Relaxed structures: P-3m1 MgAl2C2(10-11) on P42/mnm SnO2(110)

2 cells of MgAl2C2(10-11) on 2 of SnO2(110), with [1-210] along [001]; the film is strained by +4.1% and −4.8% in the plane and +0.9% along its normal. The learned potential PET-MAD placed the film on the substrate, for up to three pairs of terminations. DFT then relaxed up to 6 Å on each side of the interface, with the rest of the substrate held and the rest of the film rigid, and the same atoms of each slab alone.

The interface (28 Al, 28 C, 14 Mg, 48 O and 24 Sn atoms), relaxed in r2SCAN+rVV10:
142
Lattice="3.2048 0 0 0 13.4405 0 0 0 51.84" pbc="T T F"
O 3.204 0 6.593
O 3.204 6.721 6.593
O 1.602 2.111 7.766
O 1.602 4.6 7.764
Sn 1.602 6.716 7.758
O 1.602 8.831 7.766
O 1.602 11.32 7.764
Sn 1.602 13.437 7.758
Sn 3.204 3.356 8.029
Sn 3.204 10.076 8.029
O 0.001 6.716 9.206
O 0.001 13.437 9.206
O 3.204 3.359 10.022
O 3.204 10.08 10.022
O 1.603 1.313 11.299
Sn 1.602 3.358 11.342
O 1.602 5.403 11.3
Sn 0 6.718 11.252
O 1.603 8.033 11.299
Sn 1.602 10.078 11.342
O 1.602 12.123 11.3
Sn 0 13.438 11.252
O 0 3.36 12.598
O 0 10.08 12.598
O 0 0 13.346
O 0 6.72 13.346
Sn 1.602 0 14.652
O 1.602 2.054 14.652
Sn 0 3.36 14.652
O 1.602 4.666 14.652
Sn 1.602 6.72 14.652
O 1.602 8.774 14.652
Sn 0 10.08 14.652
O 1.602 11.386 14.652
O 0 0 15.958
O 0 6.72 15.958
O 0 3.36 16.706
O 0 10.08 16.706
Sn 0 0 18.012
O 1.602 1.306 18.012
Sn 1.602 3.36 18.012
O 1.602 5.414 18.012
Sn 0 6.72 18.012
O 1.602 8.026 18.012
Sn 1.602 10.08 18.012
O 1.602 12.134 18.012
O 0 3.36 19.319
O 0 10.08 19.319
O 0 0 20.067
O 0 6.72 20.067
Sn 1.604 0.004 21.347
Sn 1.601 6.724 21.345
O 1.621 2.057 21.402
Sn 0.02 3.366 21.38
O 1.621 4.673 21.392
O 1.584 8.776 21.402
Sn 3.185 10.086 21.38
O 1.585 11.392 21.392
O 0.004 0 22.674
O 3.201 6.72 22.672
O 0.087 3.391 23.458
O 3.119 10.104 23.458
Sn 0.017 0.025 24.693
Sn 3.188 6.745 24.688
Sn 1.727 3.382 24.78
Sn 1.479 10.102 24.78
O 1.645 1.322 24.865
O 1.617 5.447 24.913
O 1.56 8.04 24.869
O 1.588 12.164 24.909
O 0.172 3.365 26.099
O 3.035 10.081 26.099
Al 0.489 3.494 27.864
Al 2.719 10.213 27.864
C 2.104 4.391 28.662
Mg 1.006 6.609 28.696
C 1.105 11.112 28.661
Mg 2.204 13.33 28.689
C 0.585 1.56 28.906
C 2.624 8.28 28.908
Al 2.18 2.506 29.651
Al 1.029 9.227 29.652
Al 2.347 4.968 30.536
Al 0.863 11.689 30.535
C 0.751 5.818 31.293
C 2.458 12.539 31.293
Mg 0.679 1.041 31.415
Mg 2.531 7.762 31.415
C 2.343 2.872 31.612
C 0.866 9.592 31.613
Al 0.749 3.802 32.283
Al 2.46 10.523 32.283
Al 0.808 6.282 33.215
Al 2.402 13.003 33.215
C 0.804 0.446 33.918
C 2.406 7.166 33.918
Mg 2.405 2.329 34.071
Mg 0.803 9.05 34.071
C 0.804 4.215 34.232
C 2.406 10.935 34.232
Al 2.406 5.126 34.923
Al 0.804 11.847 34.923
Al 0.804 0.908 35.851
Al 2.407 7.628 35.851
C 2.406 1.816 36.543
C 0.804 8.536 36.543
Mg 0.803 3.7 36.696
Mg 2.405 10.42 36.696
C 2.406 5.585 36.857
C 0.804 12.306 36.857
Al 0.804 6.497 37.548
Al 2.406 13.217 37.548
Al 2.407 2.278 38.476
Al 0.804 8.998 38.476
C 0.804 3.186 39.168
C 2.406 9.906 39.168
Mg 2.405 5.07 39.321
Mg 0.803 11.79 39.321
C 2.406 0.236 39.482
C 0.804 6.956 39.482
Al 0.804 1.147 40.173
Al 2.406 7.867 40.173
Al 0.804 3.614 41.12
Al 2.406 10.334 41.12
C 2.406 4.548 41.756
C 0.803 11.268 41.756
Mg 0.803 6.387 41.886
Mg 2.406 13.107 41.886
C 0.802 1.573 42.112
C 2.405 8.293 42.112
Al 2.406 2.413 42.875
Al 0.804 9.133 42.875
Al 2.407 5.015 43.681
Al 0.805 11.735 43.681
C 0.804 5.769 44.501
C 2.406 12.489 44.501
Mg 0.801 0.808 44.742
Mg 2.404 7.528 44.742
C 2.407 2.849 44.818
C 0.805 9.569 44.818
Al 0.804 3.825 45.254
Al 2.407 10.546 45.254

The strained slab of P-3m1 MgAl2C2(10-11) alone (28 Al, 28 C and 14 Mg atoms), relaxed in r2SCAN+rVV10:
70
Lattice="3.2048 0 0 0 13.4405 0 0 0 30.24" pbc="T T F"
Al 0.805 3.622 6.56
Al 2.408 10.343 6.559
C 2.408 4.604 6.997
C 0.805 11.324 6.997
Mg 0.805 6.645 7.085
Mg 2.407 13.365 7.085
C 0.805 1.677 7.316
C 2.408 8.398 7.317
Al 2.408 2.432 8.131
Al 0.805 9.153 8.132
Al 2.408 5.037 8.945
Al 0.805 11.757 8.944
C 0.805 5.866 9.708
C 2.408 12.587 9.708
Mg 0.805 1.054 9.935
Mg 2.408 7.775 9.934
C 2.408 2.9 10.05
C 0.805 9.62 10.05
Al 0.805 3.833 10.696
Al 2.408 10.554 10.696
Al 0.806 6.296 11.65
Al 2.408 13.017 11.65
C 0.806 0.482 12.336
C 2.408 7.202 12.336
Mg 2.407 2.366 12.489
Mg 0.805 9.086 12.489
C 0.806 4.252 12.65
C 2.408 10.972 12.65
Al 2.408 5.163 13.341
Al 0.806 11.883 13.341
Al 0.806 0.944 14.269
Al 2.409 7.665 14.269
C 2.408 1.853 14.961
C 0.806 8.573 14.961
Mg 0.805 3.736 15.114
Mg 2.407 10.457 15.114
C 2.408 5.622 15.274
C 0.806 12.342 15.274
Al 0.806 6.533 15.965
Al 2.408 13.254 15.965
Al 2.409 2.315 16.894
Al 0.806 9.035 16.894
C 0.806 3.223 17.586
C 2.408 9.943 17.586
Mg 2.407 5.107 17.739
Mg 0.805 11.827 17.739
C 2.408 0.272 17.899
C 0.806 6.992 17.899
Al 0.806 1.183 18.59
Al 2.408 7.904 18.59
Al 0.806 3.651 19.538
Al 2.408 10.371 19.538
C 2.408 4.584 20.174
C 0.805 11.304 20.174
Mg 0.805 6.424 20.303
Mg 2.408 13.144 20.303
C 0.804 1.61 20.53
C 2.407 8.33 20.53
Al 2.408 2.449 21.293
Al 0.806 9.169 21.293
Al 2.409 5.051 22.099
Al 0.807 11.772 22.099
C 0.806 5.805 22.918
C 2.408 12.525 22.918
Mg 0.803 0.845 23.16
C 2.409 2.885 23.235
Mg 2.405 7.565 23.16
C 0.807 9.605 23.235
Al 0.806 3.862 23.672
Al 2.409 10.582 23.672
